Relaxed structures from a DFT study of Ni substituting for Si at the coincidence interface of Si-terminated NiSi2(111) with Si-terminated 3C-SiC(111)

They can include metastable forms and reference structures, such as a clean host or a free molecule. Learned potentials proposed many of the starting structures, and made any amorphous part.

A slab (C52Ni37Si123, net moment 1 μB), relaxed in r2SCAN with the first 53 atoms held:
212
Lattice="11.424 0 0 -5.712 9.8935 0 0 0 33.66" pbc="T T F"
Si -5.708 9.89 13.763
Si 3.042 0.821 14.028
Si 6.178 1.5 14.024
Si 9.194 2.215 14.028
Si 0.776 2.957 14.002
Si 3.931 3.791 14.024
Si 7.038 4.592 14.024
Si 4.911 6.846 14.028
Si -3.531 7.741 14.002
Si 2.766 9.078 14.002
Si -1.379 5.365 14.056
Si 1.758 6.009 14.056
Si -0.368 8.403 14.056
C 9.785 0.465 14.499
C 1.231 1.185 14.499
C 6.131 8.232 14.499
C -1.005 3.548 14.603
C 2.133 4.172 14.607
C -3.157 5.958 14.607
C 0.004 6.592 14.64
C 3.144 7.24 14.603
C -2.128 8.987 14.603
C 1.035 9.646 14.607
C 4.431 2.074 14.676
C 7.415 2.792 14.676
C 5.301 5.017 14.676
Si 5.716 3.294 16.214
Si -5.708 9.89 16.165
Si -1.512 3.404 16.433
Si 1.989 3.573 16.428
Si -3.604 6.382 16.428
Si 3.522 6.873 16.433
Si -1.999 9.499 16.433
Si 1.626 9.821 16.428
Si 0.004 6.592 16.542
Ni 3.898 2.085 16.847
Ni 7.672 2.324 16.847
Ni 5.577 5.473 16.847
Ni 0.246 2.234 17.307
Ni -3.891 8.561 17.307
Ni 3.656 8.981 17.307
Ni -1.802 5.4 17.468
Ni 1.938 5.625 17.468
Ni -0.126 8.751 17.468
Si 2.005 0.93 17.752
Si 5.745 1.109 17.826
Si 9.618 1.262 17.752
Si 3.809 4.361 17.826
Si 7.593 4.412 17.826
Si 5.524 7.69 17.752
Si 0.129 4.414 18.026
Si -1.945 7.572 18.026
Si 1.827 7.79 18.026
Si 0.005 0.001 6.499
Si 3.084 0.756 6.508
Si 6.155 1.518 6.526
Si 9.226 2.284 6.509
Si 0.883 3.054 6.504
Si 3.957 3.802 6.524
Si 7.037 4.558 6.527
Si -1.316 5.332 6.507
Si 1.752 6.083 6.508
Si 4.836 6.839 6.505
Si -3.506 7.598 6.504
Si -0.429 8.365 6.508
Si 2.635 9.125 6.504
C 9.665 0.5 7.076
C 1.322 1.275 7.075
C 4.395 2.024 7.107
C 7.472 2.783 7.112
C -0.879 3.555 7.082
C 2.199 4.315 7.103
C 5.28 5.068 7.106
C -3.071 5.829 7.105
C 0.001 6.592 7.102
C 3.073 7.345 7.081
C 6.158 8.115 7.073
C -2.188 8.87 7.081
C 0.881 9.632 7.103
Si 9.664 0.496 8.978
Si 1.319 1.276 8.977
Si 4.394 2.026 9.012
Si 7.473 2.783 9.014
Si -0.883 3.556 8.985
Si 2.194 4.315 9.007
Si 5.28 5.071 9.011
Si -3.066 5.834 9.008
Si 0.003 6.591 9.006
Si 3.075 7.341 8.985
Si 6.163 8.114 8.976
Si -2.184 8.875 8.984
Si 0.882 9.627 9.007
C 4.839 0.248 9.614
C 7.911 0.999 9.61
C -0.452 1.783 9.562
C 2.631 2.542 9.609
C 5.715 3.294 9.624
C 8.791 4.058 9.616
C 0.432 4.819 9.616
C 3.518 5.576 9.615
C 6.605 6.344 9.608
C -1.747 7.106 9.616
C 1.325 7.849 9.615
C 4.395 8.602 9.561
C -3.934 9.392 9.56
Si -0.465 1.776 11.446
Si 4.409 8.594 11.446
Si -3.933 9.407 11.445
Si 4.837 0.254 11.516
Si 7.914 0.986 11.508
Si 2.618 2.545 11.508
Si 5.715 3.294 11.522
Si 8.787 4.053 11.517
Si 0.421 4.815 11.52
Si 3.523 5.575 11.517
Si 6.615 6.352 11.507
Si -1.744 7.12 11.52
Si 1.334 7.841 11.52
C -5.708 9.89 11.931
C 3.082 0.79 12.111
C 6.154 1.511 12.128
C 9.202 2.265 12.111
C 0.831 3.031 12.1
C 3.953 3.806 12.128
C 7.04 4.565 12.128
C -1.336 5.341 12.145
C 1.758 6.057 12.145
C 4.864 6.827 12.111
C -3.494 7.657 12.099
C -0.41 8.378 12.145
C 2.674 9.089 12.1
Si 3.843 2.174 19.261
Si 7.626 2.233 19.26
Si 5.683 5.477 19.261
Si 0.054 2.211 19.524
Si -3.813 8.743 19.524
Si 3.777 8.826 19.524
Si -1.87 5.469 19.672
Si 1.917 5.531 19.673
Si -0.03 8.78 19.672
Ni 2.001 1.088 20.163
Ni 5.744 1.158 20.195
Ni 9.486 1.182 20.161
Ni 3.849 4.34 20.196
Ni 7.554 4.389 20.194
Ni 5.661 7.616 20.161
Ni 0.036 4.37 20.409
Ni -1.937 7.678 20.407
Ni 1.913 7.733 20.408
Si -5.709 9.891 20.837
Si 3.84 0.016 21.047
Si 7.633 0.061 21.043
Si 1.954 3.254 21.046
Si 9.494 3.311 21.047
Si 3.813 6.561 21.048
Si 7.56 6.573 21.042
Si 5.716 3.296 21.058
Si 0.003 6.594 21.124
Si 1.944 1.099 22.532
Si 9.508 1.126 22.53
Si 5.702 7.663 22.529
Si 5.728 1.128 22.562
Si 3.834 4.371 22.564
Si 7.591 4.389 22.561
Si 0.015 4.359 22.703
Si -1.933 7.704 22.702
Si 1.937 7.718 22.703
Ni -5.707 9.892 23.04
Ni 3.829 0.016 23.374
Ni 7.626 0.029 23.378
Ni 1.932 3.277 23.38
Ni 5.717 3.297 23.401
Ni 9.502 3.302 23.373
Ni 0.005 6.594 23.413
Ni 3.82 6.572 23.375
Ni 7.592 6.583 23.376
Si 0.001 2.058 24.19
Si 3.814 2.193 24.182
Si 7.621 2.204 24.181
Si -1.916 5.498 24.169
Si 1.911 5.482 24.172
Si 5.708 5.495 24.182
Si 0.012 8.804 24.17
Si -3.927 8.863 24.188
Si 3.931 8.863 24.191
Ni 0.001 0 25.491
Si 3.841 -0.001 25.741
Si 7.595 0.004 25.743
Si -1.915 3.322 25.741
Si 1.924 3.317 25.746
Si 3.796 6.57 25.743
Si 7.628 6.572 25.741
Si 5.715 3.298 25.757
Si 0.004 6.595 25.76
Ni 3.797 2.187 26.454
Ni 7.636 2.191 26.454
Ni 0.001 2.307 26.46
Ni -1.895 5.503 26.451
Ni 1.898 5.497 26.456
Ni 5.713 5.514 26.454
Ni -3.71 8.74 26.457
Ni 3.716 8.738 26.46
Ni 0.007 8.785 26.453
Si 1.777 1.023 26.93
Si 9.651 1.024 26.935
Si 5.714 7.843 26.933
Si 5.717 1.097 27.162
Si -0.001 4.413 27.161
Si 3.81 4.395 27.165
Si 7.618 4.398 27.161
Si -1.886 7.687 27.16
Si 1.893 7.683 27.163

A slab (C52Ni37Si123, net moment 1 μB), relaxed in r2SCAN with the first 53 atoms held:
212
Lattice="11.424 0 0 -5.712 9.8935 0 0 0 33.66" pbc="T T F"
Si -5.708 9.89 13.763
Si 3.042 0.821 14.028
Si 6.178 1.5 14.024
Si 9.194 2.215 14.028
Si 0.776 2.957 14.002
Si 3.931 3.791 14.024
Si 7.038 4.592 14.024
Si 4.911 6.846 14.028
Si -3.531 7.741 14.002
Si 2.766 9.078 14.002
Si -1.379 5.365 14.056
Si 1.758 6.009 14.056
Si -0.368 8.403 14.056
C 9.785 0.465 14.499
C 1.231 1.185 14.499
C 6.131 8.232 14.499
C -1.005 3.548 14.603
C 2.133 4.172 14.607
C -3.157 5.958 14.607
C 0.004 6.592 14.64
C 3.144 7.24 14.603
C -2.128 8.987 14.603
C 1.035 9.646 14.607
C 4.431 2.074 14.676
C 7.415 2.792 14.676
C 5.301 5.017 14.676
Si 5.716 3.294 16.214
Si -5.708 9.89 16.165
Si -1.512 3.404 16.433
Si 1.989 3.573 16.428
Si -3.604 6.382 16.428
Si 3.522 6.873 16.433
Si -1.999 9.499 16.433
Si 1.626 9.821 16.428
Si 0.004 6.592 16.542
Ni 3.898 2.085 16.847
Ni 7.672 2.324 16.847
Ni 5.577 5.473 16.847
Ni 0.246 2.234 17.307
Ni -3.891 8.561 17.307
Ni 3.656 8.981 17.307
Ni -1.802 5.4 17.468
Ni 1.938 5.625 17.468
Ni -0.126 8.751 17.468
Si 2.005 0.93 17.752
Si 5.745 1.109 17.826
Si 9.618 1.262 17.752
Si 3.809 4.361 17.826
Si 7.593 4.412 17.826
Si 5.524 7.69 17.752
Si 0.129 4.414 18.026
Si -1.945 7.572 18.026
Si 1.827 7.79 18.026
Si 0.005 0.001 6.499
Si 3.084 0.756 6.508
Si 6.155 1.518 6.526
Si 9.226 2.284 6.51
Si 0.883 3.054 6.504
Si 3.957 3.802 6.524
Si 7.038 4.558 6.528
Si -1.316 5.332 6.508
Si 1.752 6.083 6.508
Si 4.836 6.839 6.505
Si -3.506 7.598 6.504
Si -0.429 8.365 6.508
Si 2.635 9.125 6.504
C 9.665 0.5 7.077
C 1.322 1.275 7.075
C 4.395 2.024 7.107
C 7.472 2.783 7.112
C -0.879 3.555 7.082
C 2.199 4.315 7.103
C 5.28 5.068 7.106
C -3.071 5.829 7.105
C 0.001 6.592 7.102
C 3.073 7.345 7.082
C 6.158 8.114 7.073
C -2.188 8.87 7.081
C 0.881 9.631 7.103
Si 9.664 0.496 8.978
Si 1.319 1.276 8.977
Si 4.394 2.026 9.012
Si 7.473 2.783 9.014
Si -0.883 3.556 8.985
Si 2.194 4.315 9.007
Si 5.28 5.071 9.011
Si -3.066 5.834 9.008
Si 0.003 6.591 9.006
Si 3.075 7.341 8.985
Si 6.163 8.114 8.976
Si -2.184 8.875 8.985
Si 0.881 9.627 9.007
C 4.839 0.248 9.614
C 7.911 0.999 9.61
C -0.452 1.782 9.562
C 2.631 2.542 9.609
C 5.715 3.293 9.624
C 8.791 4.057 9.616
C 0.433 4.819 9.616
C 3.518 5.576 9.615
C 6.605 6.344 9.608
C -1.747 7.106 9.616
C 1.325 7.849 9.616
C 4.396 8.602 9.562
C -3.934 9.392 9.561
Si -0.465 1.776 11.446
Si 4.409 8.594 11.446
Si -3.933 9.406 11.445
Si 4.837 0.254 11.516
Si 7.914 0.986 11.508
Si 2.618 2.545 11.508
Si 5.715 3.294 11.522
Si 8.787 4.053 11.517
Si 0.421 4.815 11.52
Si 3.523 5.575 11.517
Si 6.615 6.352 11.507
Si -1.744 7.12 11.52
Si 1.334 7.841 11.52
C -5.708 9.89 11.932
C 3.082 0.79 12.111
C 6.154 1.511 12.128
C 9.202 2.265 12.111
C 0.831 3.031 12.1
C 3.953 3.806 12.128
C 7.04 4.565 12.128
C -1.337 5.341 12.145
C 1.758 6.057 12.145
C 4.864 6.827 12.111
C -3.494 7.657 12.099
C -0.41 8.378 12.145
C 2.675 9.089 12.1
Si 3.836 2.17 19.27
Si 7.631 2.23 19.27
Si 5.682 5.484 19.271
Si 0.053 2.193 19.527
Si -3.829 8.751 19.527
Si 3.791 8.835 19.527
Si -1.878 5.467 19.663
Si 1.921 5.526 19.663
Si -0.03 8.788 19.663
Ni 1.988 1.082 20.209
Ni 5.743 1.164 20.194
Ni 9.495 1.174 20.209
Ni 3.853 4.336 20.194
Ni 7.548 4.387 20.194
Ni 5.662 7.629 20.209
Ni 0.034 4.352 20.375
Ni -1.953 7.687 20.374
Ni 1.928 7.741 20.374
Si -5.709 9.891 20.927
Si 7.619 0.054 21.05
Si 0.002 6.593 21.027
Si 3.849 0.01 21.054
Si 1.953 3.267 21.051
Si 5.714 3.297 21.078
Si 9.493 3.323 21.054
Si 3.802 6.554 21.054
Si 7.571 6.567 21.05
Si 1.953 1.106 22.564
Si 5.725 1.122 22.571
Si 9.495 1.132 22.564
Si 3.827 4.374 22.572
Si 7.594 4.392 22.572
Si 5.703 7.65 22.564
Si 0.013 4.384 22.663
Si -1.914 7.692 22.662
Si 1.915 7.707 22.663
Ni 0.004 6.595 23.22
Ni -5.708 9.892 23.239
Ni 3.851 0.009 23.379
Ni 7.601 0.024 23.382
Ni 1.937 3.3 23.383
Ni 5.714 3.297 23.417
Ni 9.494 3.327 23.379
Ni 3.801 6.554 23.379
Ni 7.609 6.565 23.383
Si -0.001 2.199 24.093
Si -3.804 8.794 24.092
Si 3.809 8.791 24.092
Si 3.819 2.197 24.199
Si 7.612 2.208 24.199
Si 5.707 5.487 24.199
Si 1.795 5.55 24.272
Si -1.799 5.564 24.274
Si 0.008 8.67 24.272
Ni 0 6.594 25.647
Si 3.826 0.033 25.744
Si 7.608 0.038 25.746
Si 1.945 3.286 25.746
Si 9.484 3.293 25.745
Si 3.832 6.563 25.745
Si 7.591 6.566 25.746
Si -5.71 9.893 25.651
Si 5.714 3.297 25.769
Ni 0 2.209 26.353
Ni -3.795 8.789 26.352
Ni 3.8 8.786 26.352
Ni 3.824 2.202 26.491
Ni 7.606 2.206 26.491
Ni -2.011 5.436 26.533
Ni 2.011 5.431 26.531
Ni 5.712 5.481 26.491
Ni 0.005 8.915 26.531
Si -0.001 4.512 26.944
Si -1.8 7.636 26.947
Si 1.804 7.632 26.943
Si 1.892 1.09 27.102
Si 9.534 1.089 27.105
Si 5.713 7.71 27.102
Si 5.715 1.129 27.218
Si 3.836 4.378 27.218
Si 7.588 4.381 27.218

A slab (C52Ni37Si123, net moment 1 μB), relaxed in r2SCAN with the first 53 atoms held:
212
Lattice="11.424 0 0 -5.712 9.8935 0 0 0 33.66" pbc="T T F"
Si -5.708 9.89 13.763
Si 3.042 0.821 14.028
Si 6.178 1.5 14.024
Si 9.194 2.215 14.028
Si 0.776 2.957 14.002
Si 3.931 3.791 14.024
Si 7.038 4.592 14.024
Si 4.911 6.846 14.028
Si -3.531 7.741 14.002
Si 2.766 9.078 14.002
Si -1.379 5.365 14.056
Si 1.758 6.009 14.056
Si -0.368 8.403 14.056
C 9.785 0.465 14.499
C 1.231 1.185 14.499
C 6.131 8.232 14.499
C -1.005 3.548 14.603
C 2.133 4.172 14.607
C -3.157 5.958 14.607
C 0.004 6.592 14.64
C 3.144 7.24 14.603
C -2.128 8.987 14.603
C 1.035 9.646 14.607
C 4.431 2.074 14.676
C 7.415 2.792 14.676
C 5.301 5.017 14.676
Si 5.716 3.294 16.214
Si -5.708 9.89 16.165
Si -1.512 3.404 16.433
Si 1.989 3.573 16.428
Si -3.604 6.382 16.428
Si 3.522 6.873 16.433
Si -1.999 9.499 16.433
Si 1.626 9.821 16.428
Si 0.004 6.592 16.542
Ni 3.898 2.085 16.847
Ni 7.672 2.324 16.847
Ni 5.577 5.473 16.847
Ni 0.246 2.234 17.307
Ni -3.891 8.561 17.307
Ni 3.656 8.981 17.307
Ni -1.802 5.4 17.468
Ni 1.938 5.625 17.468
Ni -0.126 8.751 17.468
Si 2.005 0.93 17.752
Si 5.745 1.109 17.826
Si 9.618 1.262 17.752
Si 3.809 4.361 17.826
Si 7.593 4.412 17.826
Si 5.524 7.69 17.752
Si 0.129 4.414 18.026
Si -1.945 7.572 18.026
Si 1.827 7.79 18.026
Si 0.005 0.001 6.5
Si 3.084 0.756 6.509
Si 6.155 1.518 6.527
Si 9.226 2.284 6.51
Si 0.883 3.054 6.504
Si 3.957 3.802 6.524
Si 7.037 4.558 6.528
Si -1.316 5.332 6.508
Si 1.752 6.083 6.508
Si 4.836 6.839 6.506
Si -3.506 7.597 6.504
Si -0.429 8.365 6.508
Si 2.635 9.124 6.504
C 9.665 0.5 7.077
C 1.322 1.275 7.075
C 4.395 2.024 7.107
C 7.472 2.783 7.112
C -0.879 3.555 7.082
C 2.198 4.315 7.103
C 5.279 5.068 7.107
C -3.071 5.828 7.105
C 0.001 6.592 7.102
C 3.073 7.345 7.082
C 6.158 8.114 7.073
C -2.188 8.869 7.081
C 0.881 9.631 7.103
Si 9.664 0.496 8.979
Si 1.319 1.276 8.978
Si 4.394 2.026 9.012
Si 7.473 2.783 9.015
Si -0.883 3.556 8.986
Si 2.194 4.315 9.007
Si 5.28 5.071 9.011
Si -3.066 5.833 9.008
Si 0.003 6.591 9.006
Si 3.075 7.341 8.985
Si 6.163 8.114 8.976
Si -2.184 8.875 8.985
Si 0.881 9.627 9.007
C 4.839 0.248 9.614
C 7.91 0.998 9.61
C -0.452 1.783 9.562
C 2.631 2.542 9.609
C 5.715 3.293 9.624
C 8.791 4.057 9.616
C 0.432 4.819 9.616
C 3.518 5.576 9.615
C 6.605 6.344 9.608
C -1.747 7.106 9.616
C 1.324 7.849 9.616
C 4.396 8.602 9.562
C -3.934 9.392 9.561
Si -0.465 1.776 11.446
Si 4.409 8.594 11.446
Si -3.933 9.407 11.445
Si 4.837 0.254 11.516
Si 7.914 0.986 11.508
Si 2.618 2.545 11.508
Si 5.715 3.294 11.522
Si 8.787 4.053 11.517
Si 0.42 4.815 11.52
Si 3.523 5.575 11.517
Si 6.615 6.352 11.507
Si -1.744 7.12 11.52
Si 1.334 7.841 11.52
C -5.709 9.89 11.931
C 3.082 0.79 12.111
C 6.154 1.511 12.128
C 9.201 2.265 12.111
C 0.831 3.031 12.1
C 3.953 3.806 12.128
C 7.04 4.565 12.128
C -1.337 5.341 12.145
C 1.758 6.057 12.145
C 4.864 6.827 12.111
C -3.494 7.656 12.099
C -0.41 8.378 12.145
C 2.674 9.089 12.1
Si 3.836 2.171 19.278
Si 7.626 2.227 19.279
Si 5.676 5.483 19.279
Si 0.066 2.203 19.531
Si -3.816 8.763 19.532
Si 3.783 8.833 19.538
Si -1.876 5.473 19.651
Si 1.927 5.524 19.668
Si -0.027 8.798 19.666
Ni 1.993 1.087 20.217
Ni 5.737 1.169 20.204
Ni 9.503 1.173 20.194
Ni 3.851 4.331 20.203
Ni 7.56 4.399 20.162
Ni 5.661 7.64 20.193
Ni 0.019 4.381 20.367
Ni -1.936 7.667 20.366
Ni 1.918 7.735 20.395
Si 0.023 0.012 20.936
Si 3.847 0.005 21.033
Si 7.607 0.074 21.045
Si 1.943 3.27 21.033
Si 9.491 3.319 21.02
Si 7.564 6.575 21.017
Si 5.726 3.306 21.059
Si 3.813 6.532 21.05
Si 0.006 6.599 21.089
Si 9.512 1.133 22.546
Si 7.613 4.408 22.515
Si 5.709 7.672 22.546
Si 5.625 1.198 22.65
Si 3.843 4.255 22.649
Si -0.012 4.41 22.642
Si -1.906 7.664 22.641
Si 2.068 1.178 22.659
Si 1.921 7.712 22.672
Ni 0.022 0.015 23.244
Ni 9.498 3.321 23.334
Ni 1.827 3.371 23.317
Ni 7.602 6.579 23.338
Ni -1.859 9.778 23.312
Ni 7.615 0.044 23.357
Ni 5.836 3.372 23.365
Ni 0.01 6.6 23.384
Ni 3.824 6.565 23.356
Si -0.001 2.208 24.073
Si -1.911 5.506 24.134
Si 1.911 5.499 24.141
Si -3.799 8.798 24.072
Si 0.022 8.801 24.14
Si 3.826 8.805 24.078
Ni 3.807 2.19 24.166
Si 7.627 2.22 24.165
Si 5.721 5.5 24.168
Si 0.015 0.011 25.638
Si 3.836 0.143 25.633
Si 2.04 3.246 25.636
Si 7.622 0.027 25.713
Si -1.905 3.308 25.7
Si 5.634 3.255 25.674
Si -3.808 6.596 25.701
Si 0.016 6.606 25.73
Si 3.826 6.587 25.715
Ni 0.021 2.199 26.345
Ni -3.796 8.82 26.343
Ni 7.625 2.207 26.449
Ni -1.898 5.506 26.41
Ni 1.927 5.493 26.417
Ni 0.015 8.819 26.414
Ni 3.826 8.805 26.355
Ni 5.717 5.503 26.451
Ni 3.829 2.211 26.706
Si -1.904 7.743 27.049
Si 1.911 1.106 27.09
Si 9.548 1.107 27.076
Si 0.035 4.375 27.051
Si 7.604 4.395 27.104
Si 1.925 7.706 27.086
Si 5.732 7.719 27.075
Si 5.73 1.107 27.157
Si 3.82 4.409 27.161

A slab (C52Ni37Si123, net moment 1 μB), relaxed in r2SCAN with the first 53 atoms held:
212
Lattice="11.424 0 0 -5.712 9.8935 0 0 0 33.66" pbc="T T F"
Si -5.708 9.89 13.763
Si 3.042 0.821 14.028
Si 6.178 1.5 14.024
Si 9.194 2.215 14.028
Si 0.776 2.957 14.002
Si 3.931 3.791 14.024
Si 7.038 4.592 14.024
Si 4.911 6.846 14.028
Si -3.531 7.741 14.002
Si 2.766 9.078 14.002
Si -1.379 5.365 14.056
Si 1.758 6.009 14.056
Si -0.368 8.403 14.056
C 9.785 0.465 14.499
C 1.231 1.185 14.499
C 6.131 8.232 14.499
C -1.005 3.548 14.603
C 2.133 4.172 14.607
C -3.157 5.958 14.607
C 0.004 6.592 14.64
C 3.144 7.24 14.603
C -2.128 8.987 14.603
C 1.035 9.646 14.607
C 4.431 2.074 14.676
C 7.415 2.792 14.676
C 5.301 5.017 14.676
Si 5.716 3.294 16.214
Si -5.708 9.89 16.165
Si -1.512 3.404 16.433
Si 1.989 3.573 16.428
Si -3.604 6.382 16.428
Si 3.522 6.873 16.433
Si -1.999 9.499 16.433
Si 1.626 9.821 16.428
Si 0.004 6.592 16.542
Ni 3.898 2.085 16.847
Ni 7.672 2.324 16.847
Ni 5.577 5.473 16.847
Ni 0.246 2.234 17.307
Ni -3.891 8.561 17.307
Ni 3.656 8.981 17.307
Ni -1.802 5.4 17.468
Ni 1.938 5.625 17.468
Ni -0.126 8.751 17.468
Si 2.005 0.93 17.752
Si 5.745 1.109 17.826
Si 9.618 1.262 17.752
Si 3.809 4.361 17.826
Si 7.593 4.412 17.826
Si 5.524 7.69 17.752
Si 0.129 4.414 18.026
Si -1.945 7.572 18.026
Si 1.827 7.79 18.026
Si 0.005 0.001 6.5
Si 3.084 0.756 6.509
Si 6.156 1.518 6.527
Si 9.226 2.284 6.51
Si 0.883 3.054 6.504
Si 3.957 3.802 6.524
Si 7.038 4.559 6.528
Si -1.316 5.332 6.508
Si 1.752 6.083 6.508
Si 4.836 6.839 6.506
Si -3.506 7.598 6.504
Si -0.429 8.365 6.508
Si 2.635 9.125 6.504
C 9.665 0.501 7.077
C 1.322 1.275 7.076
C 4.395 2.024 7.107
C 7.472 2.783 7.112
C -0.88 3.555 7.082
C 2.199 4.316 7.103
C 5.28 5.068 7.107
C -3.071 5.829 7.105
C 0.001 6.592 7.102
C 3.073 7.345 7.082
C 6.158 8.115 7.073
C -2.188 8.87 7.081
C 0.881 9.632 7.103
Si 9.664 0.496 8.979
Si 1.319 1.276 8.978
Si 4.394 2.026 9.012
Si 7.473 2.783 9.015
Si -0.883 3.556 8.986
Si 2.194 4.315 9.007
Si 5.28 5.071 9.011
Si -3.066 5.834 9.008
Si 0.003 6.592 9.006
Si 3.075 7.341 8.985
Si 6.163 8.114 8.976
Si -2.184 8.876 8.985
Si 0.882 9.627 9.008
C 4.839 0.248 9.614
C 7.911 0.999 9.61
C -0.452 1.783 9.562
C 2.631 2.542 9.609
C 5.715 3.294 9.624
C 8.791 4.058 9.616
C 0.432 4.819 9.616
C 3.518 5.576 9.615
C 6.605 6.344 9.608
C -1.747 7.107 9.616
C 1.324 7.849 9.616
C 4.396 8.602 9.562
C -3.934 9.393 9.561
Si -0.465 1.776 11.446
Si 4.409 8.594 11.446
Si -3.933 9.407 11.446
Si 4.837 0.254 11.516
Si 7.914 0.986 11.508
Si 2.618 2.545 11.508
Si 5.715 3.294 11.522
Si 8.787 4.054 11.517
Si 0.421 4.815 11.52
Si 3.523 5.575 11.517
Si 6.615 6.353 11.507
Si -1.744 7.12 11.52
Si 1.334 7.842 11.52
C -5.709 9.89 11.931
C 3.082 0.79 12.111
C 6.154 1.512 12.128
C 9.202 2.265 12.112
C 0.831 3.031 12.1
C 3.953 3.806 12.129
C 7.04 4.565 12.128
C -1.337 5.341 12.145
C 1.758 6.057 12.145
C 4.864 6.827 12.111
C -3.494 7.657 12.099
C -0.41 8.378 12.145
C 2.675 9.089 12.1
Si 3.834 2.175 19.27
Si 7.638 2.235 19.263
Si 5.678 5.49 19.273
Si 0.034 2.214 19.527
Si -3.824 8.746 19.526
Si 3.78 8.828 19.532
Si -1.878 5.461 19.664
Si 1.916 5.532 19.67
Si -0.025 8.782 19.662
Ni 1.96 1.093 20.159
Ni 5.759 1.172 20.16
Ni 9.497 1.169 20.208
Ni 3.847 4.34 20.195
Ni 7.544 4.393 20.198
Ni 5.658 7.636 20.203
Ni 0.032 4.374 20.405
Ni -1.938 7.664 20.373
Ni 1.913 7.732 20.407
Si 3.839 0.025 20.943
Si -5.707 9.893 20.936
Si 7.617 0.058 21.047
Si 1.951 3.258 21.046
Si 9.486 3.318 21.041
Si 7.564 6.58 21.05
Si 5.707 3.294 21.069
Si -0.003 6.6 21.118
Si 3.806 6.556 21.054
Si 1.933 1.107 22.528
Si 5.723 1.143 22.532
Si 9.497 1.12 22.563
Si 3.835 4.353 22.573
Si 7.567 4.393 22.566
Si 5.712 7.673 22.572
Si 0.016 4.391 22.687
Si -1.919 7.691 22.662
Si 1.888 7.719 22.7
Ni 3.836 0.026 23.149
Ni -5.702 9.891 23.265
Ni 7.595 0.03 23.379
Ni 1.945 3.28 23.38
Ni 5.697 3.292 23.424
Ni 9.487 3.314 23.354
Ni -0.004 6.608 23.425
Ni 3.808 6.564 23.363
Ni 7.59 6.589 23.383
Si 0 2.191 24.094
Si 3.807 8.794 24.105
Si 7.6 2.207 24.18
Si -1.923 5.508 24.161
Si 1.906 5.484 24.173
Si 5.698 5.49 24.195
Si -3.694 8.871 24.2
Si 3.812 2.063 24.286
Si -0.111 8.873 24.256
Ni 3.805 0.006 25.588
Si 7.618 0.001 25.739
Si 1.924 3.313 25.742
Si 9.497 3.301 25.726
Si 3.807 6.574 25.73
Si 7.579 6.565 25.747
Si 5.688 9.876 25.668
Si 5.701 3.315 25.774
Si 0.016 6.583 25.773
Ni 0.009 2.181 26.353
Ni -1.915 5.513 26.427
Ni 3.805 8.778 26.38
Ni 7.595 2.189 26.453
Ni 1.914 5.493 26.455
Ni 5.69 5.496 26.487
Ni -3.924 8.733 26.455
Ni 0.095 8.738 26.523
Ni 3.805 2.306 26.564
Si 2.005 1.022 26.934
Si -1.922 7.833 26.941
Si 5.594 1.029 26.996
Si 9.526 1.088 27.096
Si -0.006 4.378 27.113
Si 5.674 7.689 27.149
Si 3.8 4.422 27.216
Si 7.608 4.395 27.167
Si 1.937 7.681 27.161
